Relaxed point defects in HfSn5Ba6O18 (P-3m1)

Each is one defect in a periodic cell, named by the atoms that it adds and removes. Nearby atoms may have rearranged, and its site needn't be the most stable one. Unless it was free, the lattice is the bulk crystal's, which may come from another functional.

One interstitial Ba atom (Ba19Hf3O54Sn15, charge +1, atomic moments summing to 0.9 μB), loosely relaxed in r2SCAN:
91
Lattice="8.779 5.0685 0 0 10.1371 0 0 0 14.3366" pbc="T T T"
Ba 8.76 8.43 1.146
O 4.356 10.987 1.092
O 1.391 0.882 1.185
O 2.824 3.388 1.19
O 1.47 5.929 1.181
O 4.386 5.864 1.18
O 7.289 5.876 1.18
O 0.011 8.441 1.185
Ba 2.929 8.397 1.154
O 5.834 8.431 1.183
O 7.309 10.961 1.177
Ba 5.875 13.503 1.156
Sn 2.901 1.679 2.255
Sn 0.013 6.754 2.35
Sn 5.84 6.714 2.351
O 2.957 9.956 3.32
O 4.53 12.713 3.323
Ba 6.067 9.992 3.384
O 0.018 5.002 3.483
O 7.354 7.591 3.488
Ba 2.922 5.015 3.595
O 5.881 5.093 3.611
O 1.425 7.543 3.617
O 4.383 7.51 3.558
Ba 0.023 10.13 3.595
O 7.361 12.667 3.555
O 1.601 2.422 3.786
Sn 2.91 8.335 4.735
Sn 8.723 8.456 4.738
Sn 5.923 13.551 4.733
Ba 3.831 11.282 5.171
O 4.502 9.069 5.947
O 4.262 4.022 5.968
O 1.318 4.419 5.993
Ba 5.828 6.738 5.983
O 2.896 6.752 5.985
O 8.509 6.758 6.003
O 7.297 9.29 5.96
O 1.563 9.487 5.967
O 6.078 11.815 5.958
Ba 8.766 11.818 5.982
O 7.3 14.349 5.972
Ba 1.975 2.214 6.802
Sn 2.906 5.157 7.223
Sn 5.879 10.099 7.215
Sn 8.672 15.142 7.223
O 4.219 11.046 8.181
O 4.391 5.956 8.334
O 8.74 13.453 8.326
Ba 5.792 3.356 8.38
O 1.426 5.95 8.418
O 7.232 5.867 8.415
Ba 2.895 8.476 8.379
O 5.823 8.473 8.457
O 7.248 10.967 8.463
O 1.283 0.776 8.632
O 2.892 3.529 8.629
Ba 8.54 8.565 8.597
Sn 5.801 6.733 9.601
Sn 8.752 11.849 9.601
Sn 2.912 11.809 9.702
Ba 2.885 5.094 10.796
O 5.781 5.054 10.789
Ba 8.716 5.055 10.798
O 1.428 7.627 10.783
O 4.346 7.58 10.767
O 7.283 7.593 10.79
O 2.974 10.107 10.787
Ba 5.826 10.126 10.798
O 8.736 10.138 10.797
O 4.428 12.595 10.782
O 7.302 12.703 10.766
O 1.454 2.529 10.855
Sn 5.835 3.369 11.971
Sn 2.904 8.428 11.971
Sn 8.757 8.435 12
Ba 2.902 1.678 13.138
O 2.914 6.74 13.144
Ba 5.828 6.736 13.135
O 4.388 9.258 13.133
O 5.872 11.804 13.129
Ba 8.765 11.821 13.136
O 7.296 14.348 13.148
O 1.425 4.233 13.165
O 4.354 4.172 13.155
O 8.742 6.745 13.16
O 1.461 9.298 13.155
O 7.294 9.269 13.152
Hf 2.909 5.062 14.33
Hf 5.83 10.125 14.299
Hf 8.754 15.186 14.33

One interstitial Hf atom (Ba18Hf4O54Sn15, charge +4), loosely relaxed in r2SCAN:
91
Lattice="8.779 5.0685 0 0 10.1371 0 0 0 14.3366" pbc="T T T"
O 1.467 0.915 1.056
Ba 2.921 8.35 1.089
Ba 5.883 13.483 1.093
O 1.467 5.863 1.19
O 4.376 5.945 1.176
O 7.299 5.86 1.186
O 0.021 8.42 1.225
O 5.896 8.441 1.242
Ba 8.743 8.41 1.155
O 4.449 10.956 1.225
O 7.322 10.961 1.179
O 3.024 3.437 1.259
Sn 2.943 11.827 2.156
Sn 5.841 6.719 2.35
Sn 8.775 11.743 2.353
O 2.577 9.868 3.26
Ba 8.443 4.874 3.386
O 5.705 4.885 3.49
O 8.755 9.992 3.522
O 1.425 2.26 3.569
Ba 2.913 4.969 3.56
O 4.437 7.546 3.617
Ba 5.874 10.076 3.559
O 7.21 12.558 3.588
O 1.428 7.36 3.667
O 7.32 7.423 3.689
O 4.017 12.245 3.952
Sn 2.92 8.205 4.706
Sn 8.765 8.428 4.792
Hf 2.248 10.961 4.787
Sn 5.845 13.479 4.82
O 1.386 9.341 5.709
O 3.968 9.762 5.671
O 0.488 1.594 5.844
O 7.333 4.325 5.912
O 1.502 4.255 5.976
O 4.443 4.33 6.02
Ba 5.867 6.709 5.997
O 7.26 9.225 5.972
Ba 8.758 11.802 5.997
O 3.032 6.856 6.126
O 5.944 11.897 6.129
Ba 3.363 2.18 6.702
Sn 0.024 0.015 7.187
Sn 5.918 10.172 7.235
Sn 2.934 5.201 7.259
O 5.734 8.441 8.236
O 7.381 6.039 8.284
O 0.021 8.462 8.3
O 1.571 10.977 8.345
O 4.457 5.905 8.403
O 1.471 6.002 8.36
Ba 2.945 8.5 8.449
O 7.397 10.932 8.392
Ba 0.034 3.425 8.455
Ba 6.01 3.484 8.519
O 4.497 11.023 8.505
O 2.922 3.546 8.594
Sn 0.034 6.771 9.593
Sn 5.874 6.799 9.57
Sn 2.939 11.824 9.722
O 4.409 7.625 10.743
O 1.478 7.662 10.726
O 7.322 7.692 10.681
O 7.336 12.682 10.736
Ba 0.018 0.01 10.76
O 1.442 2.493 10.788
O 4.403 2.576 10.79
O 0.075 5.084 10.783
Ba 2.964 5.114 10.798
O 5.947 5.098 10.757
O 2.972 10.147 10.819
Ba 5.893 10.144 10.785
Sn 0.009 3.378 11.961
Sn 2.945 8.436 11.955
Sn 5.875 13.516 11.962
O 4.42 4.229 13.148
Ba 0.012 6.737 13.116
O 2.907 6.736 13.117
Ba 5.869 6.744 13.103
O 8.716 6.719 13.093
O 1.47 9.266 13.134
O 7.332 9.271 13.146
Ba 2.948 11.817 13.091
O 5.855 11.797 13.13
O 1.483 4.151 13.179
O 4.396 9.245 13.178
O 7.334 14.303 13.151
Hf 2.937 5.072 14.306
Hf 0.01 10.115 14.272
Hf 5.88 10.1 14.31

One interstitial Hf atom (Ba18Hf4O54Sn15, charge +3, atomic moments summing to 0.9 μB), loosely relaxed in r2SCAN:
91
Lattice="8.779 5.0685 0 0 10.1371 0 0 0 14.3366" pbc="T T T"
O 1.467 0.928 1.026
Ba 2.923 8.345 1.084
Ba 5.886 13.48 1.09
O 1.467 5.863 1.18
O 7.302 5.861 1.174
O 4.374 5.955 1.162
O 0.031 8.427 1.222
O 5.902 8.445 1.241
Ba 8.743 8.411 1.158
O 4.452 10.957 1.221
O 7.323 10.968 1.16
O 3.035 3.44 1.262
Sn 2.936 11.821 2.146
Sn 5.839 6.72 2.347
Sn 8.774 11.741 2.347
O 2.547 9.871 3.232
Ba 8.437 4.878 3.394
O 1.42 2.256 3.543
O 5.702 4.898 3.468
O 8.742 9.994 3.504
Ba 2.912 4.965 3.571
O 4.435 7.55 3.609
Ba 5.875 10.079 3.573
O 7.226 12.558 3.568
O 1.431 7.34 3.66
O 7.311 7.414 3.68
O 3.995 12.224 3.939
Sn 2.912 8.202 4.702
Sn 8.771 8.425 4.784
Hf 2.248 10.955 4.776
Sn 5.851 13.488 4.816
O 3.95 9.778 5.642
O 1.379 9.328 5.692
O 0.513 1.595 5.842
O 7.335 4.339 5.913
O 1.506 4.268 5.971
O 4.436 4.338 6.02
Ba 5.866 6.712 6.007
O 7.272 9.206 5.972
Ba 8.759 11.8 6.002
O 3.046 6.875 6.139
O 5.952 11.902 6.121
Ba 3.364 2.182 6.702
Sn 0.033 10.152 7.188
Sn 5.917 10.166 7.239
Sn 2.933 5.205 7.261
O 7.384 6.037 8.296
O 5.739 8.431 8.264
O 0.016 8.455 8.308
O 4.459 5.899 8.419
O 1.471 6.006 8.37
O 7.401 10.929 8.404
O 1.575 10.971 8.357
Ba 0.038 3.424 8.451
Ba 6.013 3.486 8.514
Ba 2.947 8.502 8.451
O 4.49 11.038 8.524
O 2.917 3.534 8.604
Sn 0.035 6.773 9.597
Sn 5.878 6.798 9.578
Sn 2.939 11.828 9.73
O 1.479 7.668 10.731
O 7.328 7.696 10.693
O 7.331 12.681 10.744
O 1.439 2.488 10.805
O 4.405 2.586 10.806
O 0.082 5.085 10.795
Ba 2.962 5.115 10.792
O 5.953 5.097 10.77
O 4.407 7.622 10.759
Ba 0.021 10.146 10.752
O 2.977 10.146 10.835
Ba 5.894 10.143 10.78
Sn 0.008 3.378 11.966
Sn 2.943 8.433 11.961
Sn 5.877 13.516 11.969
Ba 0.01 6.738 13.116
O 2.899 6.729 13.116
Ba 5.865 6.745 13.106
O 8.705 6.714 13.089
O 1.469 9.263 13.135
Ba 2.951 11.82 13.093
O 5.85 11.792 13.128
O 1.483 4.142 13.188
O 4.422 4.232 13.153
O 4.393 9.241 13.186
O 7.33 9.27 13.15
O 7.335 14.297 13.157
Hf 2.937 5.07 14.308
Hf 0.008 10.114 14.271
Hf 5.879 10.1 14.312

One interstitial Sn atom (Ba18Hf3O54Sn16, charge +4), relaxed in r2SCAN:
91
Lattice="8.779 5.0685 0 0 10.1371 0 0 0 14.3366" pbc="T T T"
O 2.926 3.33 1.028
Ba 5.893 3.418 1.105
Ba 2.925 8.424 1.058
O 5.874 8.415 1.143
Ba 8.738 8.487 1.106
O 8.758 13.483 1.141
O 1.466 5.916 1.193
O 4.386 5.92 1.193
O 7.331 5.875 1.22
O 1.442 10.858 1.24
O 4.409 10.854 1.24
O 7.3 10.946 1.22
Sn 2.927 11.804 2.095
Sn 5.882 6.779 2.344
Sn 8.751 11.847 2.343
O 1.43 2.868 3.341
O 4.423 2.863 3.338
Ba 2.928 5.508 3.323
O 7.306 7.678 3.53
O 1.51 7.811 3.514
O 4.346 7.813 3.522
O 7.33 12.75 3.533
Ba 0.005 0.024 3.562
Ba 5.848 10.163 3.563
O -0.001 5.207 3.713
O 5.849 5.209 3.716
O 2.924 10.921 3.994
Sn 2.927 2.865 4.637
Sn 8.667 8.477 4.745
Sn 5.965 13.545 4.746
Sn 2.926 8.379 4.881
O 1.637 3.932 5.826
O 4.215 3.932 5.826
O 0.091 1.624 5.884
O 2.92 6.583 5.877
O 5.753 11.762 5.883
Ba 5.881 6.767 6.005
O 7.358 9.258 6.039
Ba 8.751 11.833 6.006
O 7.269 14.321 6.046
O 1.455 9.168 6.06
O 4.391 9.162 6.074
Ba 2.925 11.245 6.674
Sn 2.926 5.004 7.211
Sn 5.906 10.091 7.211
Sn 8.723 15.159 7.211
O 1.419 5.833 8.269
O 4.431 5.836 8.267
O 7.3 5.919 8.321
O 7.33 10.988 8.319
O 2.926 3.286 8.36
O 5.881 8.405 8.378
Ba 8.762 8.383 8.434
Ba 5.868 13.451 8.433
O 8.755 13.472 8.377
Ba 2.925 8.282 8.502
O 1.389 10.874 8.534
O 4.462 10.874 8.535
Sn 5.866 6.714 9.565
Sn 8.764 11.782 9.564
Sn 2.926 11.795 9.705
O 5.853 5.008 10.69
O 1.477 7.527 10.729
O 4.372 7.528 10.726
O 8.772 10.076 10.69
O 1.468 2.51 10.793
Ba 2.925 5.033 10.751
O 7.325 7.544 10.76
O 2.924 10.085 10.772
Ba 5.873 10.082 10.763
O 4.381 12.646 10.798
O 7.304 12.615 10.755
Ba 8.757 15.151 10.764
Sn 2.925 8.417 11.943
Sn 8.772 8.427 11.945
Sn 5.858 13.496 11.945
O 7.305 4.232 13.115
O 1.452 4.258 13.095
O 4.4 4.258 13.097
Ba 5.859 6.745 13.093
O 2.926 6.764 13.137
O 1.455 9.277 13.117
O 4.397 9.276 13.116
O 7.326 9.301 13.116
Ba 2.926 11.796 13.061
Ba 8.772 11.813 13.093
O 0.019 1.702 13.178
O 5.834 11.839 13.178
Hf 2.926 5.06 14.242
Hf 5.874 10.111 14.294
Hf 8.756 15.18 14.293

One interstitial Sn atom (Ba18Hf3O54Sn16, charge +2), loosely relaxed in r2SCAN:
91
Lattice="8.779 5.0685 0 0 10.1371 0 0 0 14.3366" pbc="T T T"
O 4.382 10.988 1.121
O 1.431 0.86 1.17
Ba -0.001 3.359 1.164
O 2.858 3.377 1.182
O 1.477 5.921 1.187
O 4.395 5.867 1.183
O 7.316 5.902 1.186
O 0.007 8.445 1.196
Ba 2.933 8.403 1.159
O 5.843 8.435 1.199
O 7.325 10.952 1.185
Ba 5.877 13.504 1.163
Sn 2.915 11.812 2.275
Sn 0.019 6.749 2.355
Sn 5.85 6.718 2.356
O 2.954 9.966 3.361
Ba 6.015 10.029 3.424
O 4.514 12.729 3.366
O 0.05 5.022 3.546
Ba 2.948 5.014 3.561
O 5.896 5.072 3.586
O 4.386 7.51 3.575
O 1.439 7.556 3.606
O 7.339 7.567 3.566
Ba 0.042 10.118 3.558
O 7.354 12.645 3.571
O 1.53 2.455 3.704
Sn 2.916 8.346 4.735
Sn 8.738 8.452 4.735
Sn 5.924 13.549 4.733
Ba 3.733 11.346 5.273
O 7.344 4.26 5.919
O 7.304 9.316 5.947
O 4.334 4.136 5.971
O 2.87 6.716 5.954
Ba 5.841 6.732 5.968
O 4.488 9.071 5.969
O 1.521 9.403 5.972
Ba 8.778 11.817 5.967
O 6.065 11.853 5.998
O 1.306 4.252 6.145
O 8.637 6.873 6.169
Sn 1.832 2.291 6.889
Sn 2.926 5.132 7.196
Sn 5.879 10.105 7.201
Sn 8.708 15.143 7.196
O 0.011 8.427 8.346
O 4.28 11 8.254
O 7.231 5.83 8.387
O 1.44 5.942 8.391
O 4.362 5.913 8.368
Ba 2.921 8.458 8.365
O 5.829 8.451 8.412
O 7.257 10.989 8.438
Ba 5.816 13.487 8.367
O 1.263 0.982 8.499
O 2.726 3.442 8.482
Ba 8.496 8.609 8.645
Sn 5.813 6.725 9.59
Sn 8.77 11.854 9.593
Sn 2.929 11.804 9.66
O 4.367 7.604 10.743
O 2.906 10.106 10.738
O 4.418 12.643 10.724
O 7.314 12.716 10.741
O 1.478 2.541 10.823
Ba 2.893 5.085 10.787
O 5.787 5.064 10.783
Ba 8.734 5.061 10.791
O 1.447 7.608 10.767
O 7.288 7.58 10.784
Ba 5.823 10.13 10.794
O 8.731 10.157 10.803
Sn 2.912 8.426 11.96
Sn 8.768 8.434 11.996
Sn 5.845 13.509 11.959
O 4.361 4.17 13.139
O 7.303 4.219 13.137
O 2.933 6.734 13.127
Ba 5.839 6.739 13.132
O 8.767 6.742 13.146
O 1.459 9.281 13.139
O 4.383 9.28 13.123
O 7.296 9.258 13.149
Ba 2.911 11.816 13.136
O 5.872 11.801 13.11
Ba 8.773 11.821 13.134
O 1.433 4.233 13.159
Hf 2.92 5.058 14.324
Hf 5.843 10.124 14.304
Hf 8.766 15.187 14.324

One interstitial Sn atom (Ba18Hf3O54Sn16, charge +3, atomic moments summing to 0.9 μB), loosely relaxed in r2SCAN:
91
Lattice="8.779 5.0685 0 0 10.1371 0 0 0 14.3366" pbc="T T T"
O 2.925 3.354 1.129
Ba 5.865 3.4 1.138
Ba 2.927 8.466 1.097
Ba 8.766 8.469 1.139
O 1.46 5.926 1.156
O 4.391 5.927 1.158
O 7.327 5.904 1.181
O 5.877 8.441 1.173
O 1.435 10.941 1.219
O 4.415 10.943 1.216
O 7.303 10.972 1.184
O 8.75 13.509 1.173
Sn 2.926 11.778 2.243
Sn 5.885 6.761 2.333
Sn 8.747 11.83 2.333
Ba 2.926 5.448 3.289
O 1.511 2.727 3.489
O 4.343 2.73 3.484
O 1.472 7.676 3.5
O 4.387 7.671 3.512
O 5.88 5.099 3.592
O 7.328 7.598 3.551
Ba 0.018 10.13 3.564
Ba 5.833 10.13 3.565
O 8.763 10.168 3.592
O 7.308 12.661 3.56
O 2.932 10.283 3.735
Sn 8.671 8.463 4.747
Sn 5.96 13.531 4.748
Sn 2.926 8.418 4.752
Sn 2.929 3.048 4.939
O 1.527 4.281 5.823
O 4.325 4.294 5.815
O 0.126 1.677 5.937
O 2.916 6.712 5.923
O 5.71 11.816 5.938
O 7.279 4.213 6.009
Ba 0.007 6.75 5.973
Ba 5.849 6.753 5.972
O 1.372 9.113 6.001
O 4.472 9.107 6.013
O 7.346 9.29 5.997
Ba 2.923 11.003 6.59
Sn 2.926 5.113 7.234
Sn 5.918 10.094 7.206
Sn 8.711 15.162 7.207
O 2.93 3.286 8.236
O 1.439 5.877 8.346
O 4.411 5.883 8.342
O 7.283 5.912 8.319
O 7.347 10.984 8.314
Ba 0.005 3.328 8.407
O 5.898 8.413 8.374
Ba 5.846 13.465 8.407
O 8.741 13.48 8.375
Ba 2.925 8.292 8.517
O 1.375 10.885 8.529
O 4.473 10.881 8.53
Sn 5.873 6.735 9.573
Sn 2.926 11.818 9.649
Sn 8.756 11.803 9.573
O 5.855 5.039 10.72
O 1.467 7.564 10.741
O 4.381 7.567 10.736
O 8.766 10.107 10.72
O 7.294 12.634 10.745
O 1.478 2.557 10.751
O 4.372 2.554 10.757
Ba 2.926 5.049 10.765
O 7.333 7.563 10.751
O 2.922 10.125 10.787
Ba 5.867 10.098 10.765
Ba 8.762 15.167 10.765
Sn 8.775 8.433 11.941
Sn 5.854 13.502 11.941
Sn 2.925 8.433 11.954
O 0.02 1.688 13.141
O 1.458 4.229 13.108
O 4.394 4.228 13.111
O 7.305 4.219 13.128
O 2.927 6.749 13.121
Ba 5.856 6.749 13.101
O 1.461 9.274 13.14
O 4.391 9.275 13.138
O 7.326 9.287 13.13
Ba 2.926 11.81 13.094
O 5.835 11.825 13.141
Ba 8.774 11.818 13.101
Hf 2.925 5.049 14.254
Hf 5.869 10.122 14.305
Hf 8.761 15.19 14.304

One interstitial Sn atom (Ba18Hf3O54Sn16, charge +1, atomic moments summing to 0.9 μB), loosely relaxed in r2SCAN:
91
Lattice="8.779 5.0685 0 0 10.1371 0 0 0 14.3366" pbc="T T T"
O 4.379 10.988 1.109
O 1.431 0.862 1.164
Ba 0.006 3.355 1.166
O 2.859 3.377 1.174
O 1.475 5.92 1.18
O 4.395 5.869 1.178
O 7.314 5.9 1.178
O 0.007 8.444 1.189
Ba 2.933 8.4 1.165
O 5.846 8.438 1.194
O 7.322 10.951 1.182
Ba 5.88 13.505 1.167
Sn 2.916 11.814 2.271
Sn 0.018 6.75 2.353
Sn 5.852 6.719 2.353
O 2.956 9.975 3.348
Ba 6.029 10.02 3.426
O 4.512 12.721 3.355
O 0.048 5.028 3.537
Ba 2.951 5.011 3.572
O 5.897 5.076 3.577
O 4.393 7.511 3.566
O 1.442 7.551 3.592
O 7.341 7.565 3.552
Ba 0.046 10.116 3.57
O 7.36 12.648 3.564
O 1.536 2.456 3.687
Sn 2.915 8.343 4.731
Sn 8.742 8.451 4.734
Sn 5.925 13.552 4.73
Ba 3.741 11.34 5.268
O 7.339 4.26 5.923
O 2.873 6.713 5.946
O 7.299 9.309 5.939
O 4.339 4.138 5.966
Ba 5.847 6.735 5.975
O 4.479 9.065 5.967
O 1.516 9.385 5.966
Ba 8.778 11.812 5.973
O 6.07 11.854 5.988
O 1.299 4.257 6.143
O 8.637 6.872 6.161
Sn 1.843 2.288 6.889
Sn 2.925 5.133 7.198
Sn 5.879 10.104 7.201
Sn 8.706 15.145 7.198
O 4.284 11.003 8.275
O 7.23 5.839 8.394
O 4.367 5.911 8.374
O 1.441 5.955 8.396
O 0.003 8.429 8.359
O 5.827 8.447 8.426
Ba 2.919 8.46 8.359
O 7.266 10.987 8.444
Ba 5.815 13.485 8.361
O 1.265 0.98 8.51
O 2.721 3.446 8.497
Ba 8.51 8.597 8.63
Sn 5.811 6.723 9.595
Sn 8.77 11.855 9.596
Sn 2.924 11.809 9.667
O 2.906 10.105 10.749
O 4.412 12.653 10.738
O 1.468 2.539 10.839
Ba 2.889 5.087 10.776
O 5.792 5.063 10.793
Ba 8.729 5.063 10.778
O 1.443 7.611 10.779
O 4.359 7.602 10.751
O 7.287 7.592 10.79
Ba 5.809 10.139 10.79
O 8.73 10.148 10.804
O 7.305 12.71 10.75
Sn 5.843 3.373 11.962
Sn 2.91 8.429 11.961
Sn 8.767 8.435 12.002
Ba 2.908 1.679 13.132
O 4.363 4.173 13.146
O 7.305 4.217 13.139
O 2.93 6.734 13.129
Ba 5.838 6.74 13.127
O 1.46 9.282 13.146
O 4.385 9.275 13.126
O 5.871 11.802 13.115
Ba 8.77 11.819 13.128
O 1.434 4.234 13.162
O 8.762 6.741 13.15
O 7.298 9.261 13.153
Hf 2.92 5.058 14.325
Hf 5.842 10.124 14.303
Hf 8.767 15.187 14.325

O in place of one Ba atom (Ba17Hf3O55Sn15, charge -2), loosely relaxed in r2SCAN:
90
Lattice="8.779 5.0685 0 0 10.1371 0 0 0 14.3366" pbc="T T T"
Hf 2.924 5.09 0.034
Hf 5.856 10.156 0.028
Hf 0.02 0.091 0.063
O 1.528 1.23 0.96
O 7.231 5.997 1.062
O 8.522 13.329 1.12
O 1.436 5.951 1.187
O 4.381 5.986 1.179
Ba 2.993 8.444 1.233
O 5.847 8.483 1.226
Ba 8.765 8.462 1.248
O 4.382 11.022 1.172
O 7.315 10.984 1.206
Ba 5.813 3.403 1.259
O 3.01 3.482 1.277
O 0.557 9.323 1.816
Sn 2.886 1.698 2.393
Sn 5.888 6.744 2.407
Sn 8.768 11.763 2.483
O 3.004 10.11 3.525
O 1.531 2.611 3.634
O 5.745 5.039 3.552
Ba 2.942 5.051 3.627
O 4.381 7.59 3.605
O 7.257 7.655 3.615
Ba 5.823 10.12 3.617
O 8.758 10.054 3.575
O 7.276 12.532 3.643
O 4.411 12.627 3.605
O 1.507 7.396 3.652
Sn 8.771 8.384 4.78
Sn 2.87 8.463 4.75
Sn 5.889 13.529 4.769
Ba 5.847 6.751 5.938
Ba 2.915 11.818 5.933
O 4.37 4.217 5.961
O 1.427 4.267 5.99
O 2.957 6.789 6.027
O 4.367 9.319 5.962
O 7.311 9.311 5.973
Ba 8.773 11.829 5.97
O 5.829 11.852 6.029
O 7.235 4.222 6.07
O 8.776 6.835 6.103
O 1.505 9.267 6.05
Sn 8.772 5.068 7.12
Sn 2.922 5.07 7.158
Sn 5.842 10.136 7.158
O 2.921 3.368 8.342
O 5.838 8.433 8.333
Ba 2.917 8.456 8.342
O 8.773 13.509 8.35
Ba 5.847 3.385 8.35
O 1.481 5.91 8.406
O 4.393 5.879 8.382
O 7.334 5.9 8.406
Ba 8.774 8.451 8.353
O 1.461 10.955 8.386
O 4.395 10.955 8.407
O 7.315 10.954 8.386
Sn 5.85 6.769 9.549
Sn 2.917 1.698 9.553
Sn 8.775 11.842 9.553
O 1.461 2.578 10.733
O 4.385 2.574 10.744
Ba 2.93 5.084 10.749
Ba 8.771 5.086 10.74
O 4.371 7.634 10.73
O 7.294 7.66 10.738
Ba 5.846 10.15 10.746
O 7.304 12.688 10.736
O 0.001 5.113 10.792
O 5.839 5.109 10.782
O 1.439 7.644 10.768
O 2.907 10.18 10.806
Sn 5.865 3.405 11.971
Sn 2.916 8.467 11.978
Sn 8.776 8.467 11.959
Ba 2.949 1.728 13.126
Ba 0.001 6.768 13.124
O 2.925 6.753 13.114
Ba 5.853 6.773 13.138
O 8.759 6.752 13.07
O 4.406 9.291 13.142
O 5.865 11.83 13.123
O 7.343 14.373 13.124
O 1.47 4.22 13.158
O 4.391 4.236 13.158
O 1.467 9.271 13.224
O 7.319 9.304 13.153

O in place of one Ba atom (Ba17Hf3O55Sn15, charge -4), loosely relaxed in r2SCAN:
90
Lattice="8.779 5.0685 0 0 10.1371 0 0 0 14.3366" pbc="T T T"
Hf 2.862 5.037 0.023
Hf 5.872 10.139 0.048
Hf 0.142 0.232 0.216
O 2.151 10.566 0.539
O 7.044 5.744 1.065
O 7.326 11.101 1.137
O 2.97 3.362 1.156
Ba 5.815 3.363 1.212
O 4.328 5.893 1.234
O 1.489 5.984 1.189
Ba 2.979 8.347 1.211
O 5.791 8.448 1.193
O 0.072 8.532 1.279
O 4.538 11.031 1.287
O 0.524 1.469 1.824
Sn 2.575 1.636 2.181
Sn -0.001 6.743 2.362
Sn 5.9 6.769 2.357
Ba 2.913 5.015 3.545
O 2.807 10.129 3.531
Ba 5.804 10.181 3.522
O 5.817 5.093 3.626
O 1.444 7.543 3.645
O 4.374 7.616 3.583
O 4.396 12.658 3.613
O 7.32 12.69 3.604
Ba 8.69 5.018 3.687
O 7.19 7.588 3.737
O 8.711 10.217 3.665
O 1.668 2.673 3.831
Sn 2.902 8.457 4.747
Sn 8.767 8.454 4.692
Sn 5.81 3.374 4.763
Ba 2.921 1.704 5.9
Ba 5.83 6.773 5.948
O 4.365 9.335 5.938
O 4.364 4.233 5.999
O 7.255 4.225 6.028
O 1.384 4.291 6.035
O 2.947 6.796 6
O 8.771 6.767 5.996
O 1.447 9.282 6
O 7.314 9.282 6.006
O 5.863 11.84 6.003
Ba 8.759 11.814 5.951
Sn 2.901 5.087 7.157
Sn 8.758 5.083 7.181
Sn 5.843 10.143 7.152
O 2.912 3.388 8.341
O 5.816 8.456 8.345
O 4.379 10.982 8.348
O 1.451 0.849 8.365
Ba 5.843 3.394 8.367
O 1.451 5.933 8.354
O 4.367 5.921 8.378
O 7.29 5.936 8.354
Ba 2.911 8.465 8.369
Ba 8.769 8.459 8.355
O 7.298 10.99 8.368
O 8.759 13.531 8.364
Sn 2.922 1.711 9.536
Sn 5.842 6.781 9.568
Sn 8.775 11.836 9.56
O 1.467 2.576 10.715
O 4.433 2.571 10.677
O 5.842 5.092 10.734
O 1.524 7.571 10.668
O 4.386 7.645 10.736
O 7.323 7.621 10.724
O 8.763 10.143 10.722
O 2.939 10.162 10.725
O 7.325 12.693 10.732
Ba 2.923 5.098 10.764
Ba 8.772 5.082 10.847
Ba 5.854 10.145 10.779
Sn 5.875 3.414 11.975
Sn 2.907 8.465 11.982
Sn 8.771 8.475 12.008
Ba 2.992 1.761 13.014
O 1.503 4.298 13.029
O 1.298 9.17 12.965
O 7.252 9.329 13.045
O 0.028 1.671 13.065
O 4.366 4.242 13.111
O 7.306 4.234 13.13
O 2.962 6.749 13.126
O 4.397 9.31 13.125
O 5.832 11.822 13.093
Ba 5.901 6.744 13.182
Ba 8.758 11.904 13.192

O in place of one Ba atom (Ba17Hf3O55Sn15, charge -1, atomic moments summing to 0.9 μB), loosely relaxed in r2SCAN:
90
Lattice="8.779 5.0685 0 0 10.1371 0 0 0 14.3366" pbc="T T T"
Hf 2.916 5.085 0.025
Hf 5.855 10.16 0.027
O 1.569 1.002 1.016
O 7.213 6.049 1.011
O 2.94 3.422 1.237
O 1.432 5.955 1.18
O 4.369 5.963 1.187
O 5.82 8.503 1.24
O 4.411 11.048 1.188
O 7.356 11.037 1.174
Ba 5.818 3.399 1.26
Ba 8.776 8.434 1.266
Ba 2.961 8.459 1.264
O 8.705 13.456 1.252
O 0.29 9.53 2.007
Sn 2.919 1.685 2.427
Sn 5.884 6.746 2.408
Sn 0.007 6.65 2.514
O 5.778 5.024 3.523
O 3.028 10.096 3.527
O 1.518 2.572 3.605
O 0.001 4.954 3.577
Ba 2.956 5.045 3.634
O 1.517 7.441 3.606
O 4.378 7.572 3.605
O 7.27 7.649 3.597
Ba 5.831 10.11 3.633
O 7.284 12.533 3.609
O 4.415 12.652 3.604
Sn 0.002 3.285 4.782
Sn 2.878 8.459 4.76
Sn 5.909 13.529 4.763
Ba 5.872 6.734 5.932
Ba 2.91 11.801 5.94
O 1.451 4.24 5.972
O 4.393 4.229 5.959
Ba 0.003 6.77 5.971
O 2.943 6.776 6.013
O 1.519 9.271 6.047
O 4.389 9.295 5.961
O 7.329 9.309 5.971
O 5.833 11.843 6.011
O 7.259 4.2 6.055
O 8.777 6.821 6.102
Sn 8.778 15.196 7.108
Sn 2.926 5.064 7.154
Sn 5.85 10.132 7.155
O 2.93 3.362 8.333
Ba 5.847 3.384 8.344
O 0.002 8.441 8.346
O 5.851 8.432 8.335
Ba 8.775 8.45 8.346
Ba 2.926 8.451 8.347
O 1.466 5.895 8.391
O 4.384 5.889 8.388
O 7.323 5.886 8.396
O 4.387 10.949 8.396
O 1.452 10.956 8.391
O 7.307 10.967 8.386
Sn 2.915 1.699 9.547
Sn 5.85 6.77 9.547
Sn 8.773 11.848 9.547
O 1.463 2.59 10.734
O 4.381 2.566 10.746
Ba 2.928 5.09 10.733
Ba 8.772 5.085 10.695
O 4.382 7.648 10.743
O 7.304 7.648 10.742
Ba 5.838 10.153 10.736
O 7.316 12.714 10.743
O 5.844 5.118 10.8
O 1.447 7.641 10.756
O 2.896 10.19 10.817
O 8.766 10.202 10.798
Sn 8.772 8.486 11.938
Sn 5.855 3.404 11.958
Sn 2.903 8.473 11.972
O 0.009 1.697 13.071
Ba 2.964 1.73 13.113
O 2.916 6.759 13.125
Ba 5.8 6.805 13.112
O 5.867 11.833 13.121
Ba 8.774 11.829 13.104
O 1.454 4.223 13.158
O 4.39 4.227 13.165
O 1.427 9.255 13.223
O 4.374 9.307 13.169
O 7.312 9.282 13.164
O 7.329 14.354 13.167
Hf 8.735 5.209 14.297
